Relaxed structures from a DFT study of EtI adsorbed on hydroxylated anatase TiO2(001), with 4.7 terminal OH per nm²

They can include metastable forms and reference structures, such as a clean host or a free molecule. Learned potentials proposed many of the starting structures, and made any amorphous part.

A slab (C2H17IO78Ti36), relaxed in r2SCAN+rVV10 with the first 63 atoms held:
134
Lattice="11.3252 0 0 0 11.3252 0 0 0 33" pbc="T T F"
H 8.209 0.358 5
H 1.219 0.565 5.51
H 5.074 3.08 5.616
O 7.602 0.597 5.709
H 11.316 2.146 5.725
O 0.296 0.587 5.818
O 3.492 0.589 5.821
H 3.692 1.567 5.768
H 7.426 2.144 5.76
O 11.254 3.138 5.788
O 4.137 3.077 5.883
O 7.269 3.125 5.881
O 0.017 5.879 6.621
O 3.733 5.895 6.627
O 7.56 5.909 6.598
O 11.28 9.149 6.622
O 3.805 9.166 6.598
O 7.571 9.197 6.658
Ti 11.31 4.165 7.205
Ti 3.755 10.856 7.22
Ti 7.536 10.867 7.233
Ti 3.772 4.221 7.28
Ti 7.527 4.213 7.252
Ti 11.322 10.812 7.269
Ti -0.001 7.499 7.414
Ti 3.772 7.538 7.405
Ti 7.549 7.511 7.417
O 9.453 11.131 7.65
O 5.666 11.151 7.643
O 1.909 3.917 7.657
O 9.411 4.004 7.693
O 5.644 4.198 7.778
O 5.663 7.532 7.775
O 9.434 7.519 7.785
O 1.884 7.566 7.78
O 1.871 10.9 7.752
O 3.765 3.738 9.233
O 7.541 3.722 9.218
O 11.323 3.737 9.187
O 7.551 11.246 9.197
O 11.315 11.25 9.237
O 3.781 11.277 9.204
O 3.774 7.502 9.328
O 7.546 7.479 9.333
O 11.324 7.494 9.337
Ti 1.874 3.714 9.639
Ti 9.431 3.734 9.633
Ti 5.655 11.305 9.639
Ti 9.438 11.298 9.65
Ti 5.659 3.75 9.663
Ti 1.887 7.501 9.727
Ti 5.658 7.518 9.728
Ti 9.437 7.51 9.728
Ti 1.89 11.271 9.658
O 1.877 1.839 10.058
O 5.665 1.846 10.059
O 9.434 1.844 10.06
O 1.883 5.615 10.093
O 5.657 5.631 10.125
O 9.435 5.617 10.103
O 1.894 9.389 10.119
O 5.66 9.404 10.093
O 9.427 9.398 10.096
O 5.653 11.286 11.61
O 9.441 11.294 11.639
O 1.879 3.722 11.668
O 5.657 3.723 11.69
O 9.43 3.726 11.675
O 1.88 7.511 11.675
O 5.664 7.518 11.7
O 9.425 7.509 11.687
O 1.874 11.291 11.657
Ti 1.876 9.412 12.047
Ti 5.662 9.41 12.038
Ti 9.429 9.415 12.03
Ti 5.651 1.83 12.08
Ti 1.887 1.859 12.102
Ti 9.432 1.867 12.093
Ti 1.882 5.607 12.093
Ti 5.664 5.588 12.119
Ti 9.428 5.601 12.121
O 3.768 9.415 12.439
O 7.546 9.411 12.441
O 11.316 9.379 12.448
O 3.762 1.829 12.522
O 7.552 1.818 12.499
O 11.316 1.819 12.54
O 3.777 5.631 12.523
O 11.321 5.593 12.53
O 7.537 5.611 12.566
O 5.665 1.486 13.981
O 1.895 5.975 13.999
O 1.873 9.417 14.002
O 9.433 9.421 13.976
O 5.662 9.465 13.989
O 1.886 1.736 14.082
O 9.416 1.738 14.087
O 5.628 5.753 14.117
O 9.448 5.854 14.064
Ti 3.77 9.43 14.351
Ti 7.552 9.405 14.368
Ti 11.306 9.396 14.367
Ti 3.785 1.426 14.514
Ti 7.543 1.419 14.469
Ti 0.004 1.459 14.51
Ti 0.01 6.059 14.495
Ti 3.773 6.087 14.482
Ti 7.547 6.035 14.55
O 7.51 7.747 15.104
O -0.001 7.756 15.124
O 3.801 7.768 15.105
O 0.003 11.123 15.062
O 3.731 11.065 15.147
O 7.572 11.085 15.104
O 4.048 2.484 15.917
O 7.203 2.52 15.909
O 0.197 5.014 15.918
O 3.436 4.977 15.924
H 3.856 3.465 15.984
O 7.627 5.062 16.016
O 11.302 2.467 16.067
H 0.065 4.034 16.056
H 7.556 4.07 16.066
H 6.27 2.505 16.187
H 2.5 4.972 16.184
H 11.138 2.042 16.915
H 9.467 6.912 16.923
I 9.435 9.469 17.591
H 0.429 7.247 17.91
C 9.601 7.327 17.916
C 10.918 6.959 18.546
H 8.737 7.087 18.53
H 10.95 5.872 18.664
H 11.042 7.419 19.526

A slab (C2H17IO78Ti36), relaxed in r2SCAN+rVV10 with the first 63 atoms held:
134
Lattice="11.3252 0 0 0 11.3252 0 0 0 33" pbc="T T F"
H 8.209 0.358 5
H 1.219 0.565 5.51
H 5.074 3.08 5.616
O 7.602 0.597 5.709
H 11.316 2.146 5.725
O 0.296 0.587 5.818
O 3.492 0.589 5.821
H 3.692 1.567 5.768
H 7.426 2.144 5.76
O 11.254 3.138 5.788
O 4.137 3.077 5.883
O 7.269 3.125 5.881
O 0.017 5.879 6.621
O 3.733 5.895 6.627
O 7.56 5.909 6.598
O 11.28 9.149 6.622
O 3.805 9.166 6.598
O 7.571 9.197 6.658
Ti 11.31 4.165 7.205
Ti 3.755 10.856 7.22
Ti 7.536 10.867 7.233
Ti 3.772 4.221 7.28
Ti 7.527 4.213 7.252
Ti 11.322 10.812 7.269
Ti -0.001 7.499 7.414
Ti 3.772 7.538 7.405
Ti 7.549 7.511 7.417
O 9.453 11.131 7.65
O 5.666 11.151 7.643
O 1.909 3.917 7.657
O 9.411 4.004 7.693
O 5.644 4.198 7.778
O 5.663 7.532 7.775
O 9.434 7.519 7.785
O 1.884 7.566 7.78
O 1.871 10.9 7.752
O 3.765 3.738 9.233
O 7.541 3.722 9.218
O 11.323 3.737 9.187
O 7.551 11.246 9.197
O 11.315 11.25 9.237
O 3.781 11.277 9.204
O 3.774 7.502 9.328
O 7.546 7.479 9.333
O 11.324 7.494 9.337
Ti 1.874 3.714 9.639
Ti 9.431 3.734 9.633
Ti 5.655 11.305 9.639
Ti 9.438 11.298 9.65
Ti 5.659 3.75 9.663
Ti 1.887 7.501 9.727
Ti 5.658 7.518 9.728
Ti 9.437 7.51 9.728
Ti 1.89 11.271 9.658
O 1.877 1.839 10.058
O 5.665 1.846 10.059
O 9.434 1.844 10.06
O 1.883 5.615 10.093
O 5.657 5.631 10.125
O 9.435 5.617 10.103
O 1.894 9.389 10.119
O 5.66 9.404 10.093
O 9.427 9.398 10.096
O 5.647 11.287 11.607
O 9.442 11.295 11.636
O 1.874 3.722 11.673
O 5.668 3.723 11.694
O 9.426 3.725 11.679
O 1.884 7.511 11.671
O 5.659 7.517 11.698
O 9.428 7.508 11.687
O 1.88 11.292 11.655
Ti 1.883 9.412 12.039
Ti 5.657 9.41 12.03
Ti 9.428 9.415 12.028
Ti 5.655 1.83 12.082
Ti 1.885 1.858 12.108
Ti 9.431 1.865 12.096
Ti 1.878 5.61 12.096
Ti 5.667 5.589 12.126
Ti 9.431 5.601 12.126
O 3.768 9.409 12.433
O 7.544 9.409 12.423
O 11.32 9.381 12.427
O 3.766 1.843 12.531
O 7.551 1.812 12.511
O 11.314 1.823 12.548
O 3.775 5.615 12.532
O 11.321 5.595 12.543
O 7.54 5.619 12.577
O 5.668 1.443 13.982
O 1.892 6.036 13.992
O 1.879 9.419 13.994
O 9.432 9.431 13.976
O 5.658 9.467 13.979
O 1.886 1.679 14.081
O 9.412 1.692 14.087
O 5.63 5.79 14.116
O 9.451 5.872 14.068
Ti 7.543 9.402 14.347
Ti 11.314 9.4 14.341
Ti 3.771 9.423 14.351
Ti 3.789 1.408 14.51
Ti 7.544 1.384 14.483
Ti 11.321 1.431 14.519
Ti 0.007 6.086 14.512
Ti 3.769 6.095 14.482
Ti 7.555 6.056 14.561
O 3.806 7.776 15.124
O 7.527 7.775 15.129
O 11.304 7.792 15.15
O 7.582 11.049 15.143
O 11.317 11.09 15.105
O 3.734 11.05 15.166
O 4.037 2.471 15.912
O 7.202 2.504 15.903
O 0.234 5.011 15.897
O 3.414 4.961 15.896
O 11.308 2.466 16.033
H 3.837 3.45 15.974
H 0.085 4.032 16.035
O 7.614 5.051 15.996
H 7.556 4.06 16.053
H 6.269 2.497 16.182
H 2.476 4.96 16.156
H 11.149 2.035 16.897
H 1.882 0.208 16.972
H 1.223 9.111 17.234
H 2.967 9.308 17.465
C 1.984 9.559 17.875
C 1.858 11.058 17.947
H 2.59 0.196 18.602
I 11.266 0.338 18.785
H 1.907 9.097 18.859

A slab (C2H17IO78Ti36), relaxed in r2SCAN+rVV10 with the first 63 atoms held:
134
Lattice="11.3252 0 0 0 11.3252 0 0 0 33" pbc="T T F"
H 8.209 0.358 5
H 1.219 0.565 5.51
H 5.074 3.08 5.616
O 7.602 0.597 5.709
H 11.316 2.146 5.725
O 0.296 0.587 5.818
O 3.492 0.589 5.821
H 3.692 1.567 5.768
H 7.426 2.144 5.76
O 11.254 3.138 5.788
O 4.137 3.077 5.883
O 7.269 3.125 5.881
O 0.017 5.879 6.621
O 3.733 5.895 6.627
O 7.56 5.909 6.598
O 11.28 9.149 6.622
O 3.805 9.166 6.598
O 7.571 9.197 6.658
Ti 11.31 4.165 7.205
Ti 3.755 10.856 7.22
Ti 7.536 10.867 7.233
Ti 3.772 4.221 7.28
Ti 7.527 4.213 7.252
Ti 11.322 10.812 7.269
Ti -0.001 7.499 7.414
Ti 3.772 7.538 7.405
Ti 7.549 7.511 7.417
O 9.453 11.131 7.65
O 5.666 11.151 7.643
O 1.909 3.917 7.657
O 9.411 4.004 7.693
O 5.644 4.198 7.778
O 5.663 7.532 7.775
O 9.434 7.519 7.785
O 1.884 7.566 7.78
O 1.871 10.9 7.752
O 3.765 3.738 9.233
O 7.541 3.722 9.218
O 11.323 3.737 9.187
O 7.551 11.246 9.197
O 11.315 11.25 9.237
O 3.781 11.277 9.204
O 3.774 7.502 9.328
O 7.546 7.479 9.333
O 11.324 7.494 9.337
Ti 1.874 3.714 9.639
Ti 9.431 3.734 9.633
Ti 5.655 11.305 9.639
Ti 9.438 11.298 9.65
Ti 5.659 3.75 9.663
Ti 1.887 7.501 9.727
Ti 5.658 7.518 9.728
Ti 9.437 7.51 9.728
Ti 1.89 11.271 9.658
O 1.877 1.839 10.058
O 5.665 1.846 10.059
O 9.434 1.844 10.06
O 1.883 5.615 10.093
O 5.657 5.631 10.125
O 9.435 5.617 10.103
O 1.894 9.389 10.119
O 5.66 9.404 10.093
O 9.427 9.398 10.096
O 5.645 11.287 11.607
O 9.432 11.293 11.639
O 1.858 3.721 11.666
O 5.67 3.722 11.69
O 9.441 3.724 11.676
O 1.895 7.511 11.676
O 5.658 7.518 11.7
O 9.425 7.509 11.687
O 1.896 11.293 11.659
Ti 1.898 9.412 12.048
Ti 5.656 9.409 12.033
Ti 9.425 9.413 12.036
Ti 5.653 1.83 12.079
Ti 1.884 1.862 12.1
Ti 9.434 1.865 12.091
Ti 1.877 5.609 12.093
Ti 5.668 5.587 12.121
Ti 9.436 5.601 12.121
O -0.001 9.387 12.428
O 7.542 9.408 12.44
O 7.555 1.816 12.497
O 11.316 1.788 12.537
O 3.76 1.855 12.524
O 3.776 5.607 12.518
O 11.32 5.613 12.533
O 3.775 9.412 12.459
O 7.543 5.615 12.566
O 5.67 1.46 13.975
O 1.89 5.974 13.998
O 1.885 9.421 14.002
O 9.432 9.412 13.981
O 5.662 9.487 13.981
O 9.42 1.744 14.089
O 1.874 1.766 14.093
O 5.634 5.769 14.112
O 9.453 5.842 14.068
Ti 11.323 9.403 14.335
Ti 3.788 9.44 14.387
Ti 7.538 9.406 14.366
Ti 0.006 1.446 14.508
Ti 7.549 1.41 14.464
Ti 3.784 1.457 14.507
Ti 7.562 6.039 14.545
Ti 0.008 6.082 14.514
Ti 3.767 6.073 14.469
O 3.788 7.747 15.079
O 7.538 7.751 15.112
O 11.309 7.785 15.136
O 3.693 11.105 15.123
O 7.628 11.08 15.107
O 11.297 11.103 15.079
O 4.093 2.507 15.913
O 7.191 2.509 15.905
O 0.218 5.034 15.926
O 3.449 4.987 15.937
O 11.278 2.485 16.047
H 3.881 3.482 15.993
H 0.093 4.048 16.029
H 7.525 4.058 16.045
O 7.602 5.05 16.002
H 6.248 2.501 16.155
H 2.517 4.991 16.217
H 10.698 2.213 16.766
H 5.68 6.924 16.942
I 5.507 9.485 17.579
C 5.805 7.361 17.929
H 7.958 7.403 17.875
C 7.154 7.08 18.535
H 4.971 7.079 18.566
H 7.254 6 18.67
H 7.271 7.566 19.503

A slab (C2H17IO78Ti36), relaxed in r2SCAN+rVV10 with the first 63 atoms held:
134
Lattice="11.3252 0 0 0 11.3252 0 0 0 33" pbc="T T F"
H 8.209 0.358 5
H 1.219 0.565 5.51
H 5.074 3.08 5.616
O 7.602 0.597 5.709
H 11.316 2.146 5.725
O 0.296 0.587 5.818
O 3.492 0.589 5.821
H 3.692 1.567 5.768
H 7.426 2.144 5.76
O 11.254 3.138 5.788
O 4.137 3.077 5.883
O 7.269 3.125 5.881
O 0.017 5.879 6.621
O 3.733 5.895 6.627
O 7.56 5.909 6.598
O 11.28 9.149 6.622
O 3.805 9.166 6.598
O 7.571 9.197 6.658
Ti 11.31 4.165 7.205
Ti 3.755 10.856 7.22
Ti 7.536 10.867 7.233
Ti 3.772 4.221 7.28
Ti 7.527 4.213 7.252
Ti 11.322 10.812 7.269
Ti -0.001 7.499 7.414
Ti 3.772 7.538 7.405
Ti 7.549 7.511 7.417
O 9.453 11.131 7.65
O 5.666 11.151 7.643
O 1.909 3.917 7.657
O 9.411 4.004 7.693
O 5.644 4.198 7.778
O 5.663 7.532 7.775
O 9.434 7.519 7.785
O 1.884 7.566 7.78
O 1.871 10.9 7.752
O 3.765 3.738 9.233
O 7.541 3.722 9.218
O 11.323 3.737 9.187
O 7.551 11.246 9.197
O 11.315 11.25 9.237
O 3.781 11.277 9.204
O 3.774 7.502 9.328
O 7.546 7.479 9.333
O 11.324 7.494 9.337
Ti 1.874 3.714 9.639
Ti 9.431 3.734 9.633
Ti 5.655 11.305 9.639
Ti 9.438 11.298 9.65
Ti 5.659 3.75 9.663
Ti 1.887 7.501 9.727
Ti 5.658 7.518 9.728
Ti 9.437 7.51 9.728
Ti 1.89 11.271 9.658
O 1.877 1.839 10.058
O 5.665 1.846 10.059
O 9.434 1.844 10.06
O 1.883 5.615 10.093
O 5.657 5.631 10.125
O 9.435 5.617 10.103
O 1.894 9.389 10.119
O 5.66 9.404 10.093
O 9.427 9.398 10.096
O 5.655 11.286 11.61
O 9.441 11.295 11.639
O 1.881 3.721 11.668
O 5.66 3.723 11.691
O 9.426 3.726 11.674
O 1.878 7.51 11.677
O 5.663 7.519 11.699
O 9.429 7.509 11.687
O 1.872 11.29 11.656
Ti 1.874 9.411 12.047
Ti 5.662 9.41 12.037
Ti 9.43 9.416 12.03
Ti 5.651 1.831 12.081
Ti 1.886 1.857 12.103
Ti 9.432 1.869 12.092
Ti 1.882 5.605 12.094
Ti 5.665 5.589 12.118
Ti 9.43 5.602 12.121
O 3.767 9.416 12.437
O 7.547 9.407 12.44
O 11.316 9.382 12.45
O 3.763 1.827 12.52
O 7.553 1.816 12.502
O 11.314 1.821 12.539
O 3.779 5.632 12.522
O 11.321 5.59 12.531
O 7.538 5.617 12.565
O 5.664 1.491 13.982
O 1.897 5.957 14.004
O 1.873 9.416 14.002
O 9.433 9.426 13.976
O 5.661 9.462 13.989
O 1.886 1.729 14.078
O 9.416 1.75 14.091
O 5.631 5.762 14.115
O 9.447 5.856 14.063
Ti 3.768 9.43 14.349
Ti 7.551 9.408 14.366
Ti 11.304 9.397 14.371
Ti 3.783 1.425 14.512
Ti 7.543 1.422 14.472
Ti 11.324 1.463 14.51
Ti 7.55 6.043 14.547
Ti 0.011 6.053 14.499
Ti 3.776 6.088 14.481
O 0.003 7.751 15.112
O 3.8 7.767 15.104
O 7.516 7.754 15.117
O 0.016 11.128 15.061
O 3.733 11.065 15.147
O 7.57 11.086 15.101
O 4.034 2.481 15.919
O 7.194 2.522 15.912
O 0.18 5.021 15.933
O 3.457 4.982 15.932
H 3.855 3.464 15.982
O 7.623 5.057 16.003
O 11.306 2.465 16.071
H 0.058 4.041 16.068
H 7.547 4.065 16.055
H 6.26 2.503 16.188
H 2.526 4.99 16.21
H 0.133 2.034 16.918
H 9.5 6.928 16.963
I 9.561 9.5 17.581
H 7.21 7.326 17.915
C 9.364 7.366 17.947
C 8.033 7.036 18.567
H 10.215 7.126 18.578
H 7.977 5.952 18.704
H 7.907 7.518 19.536
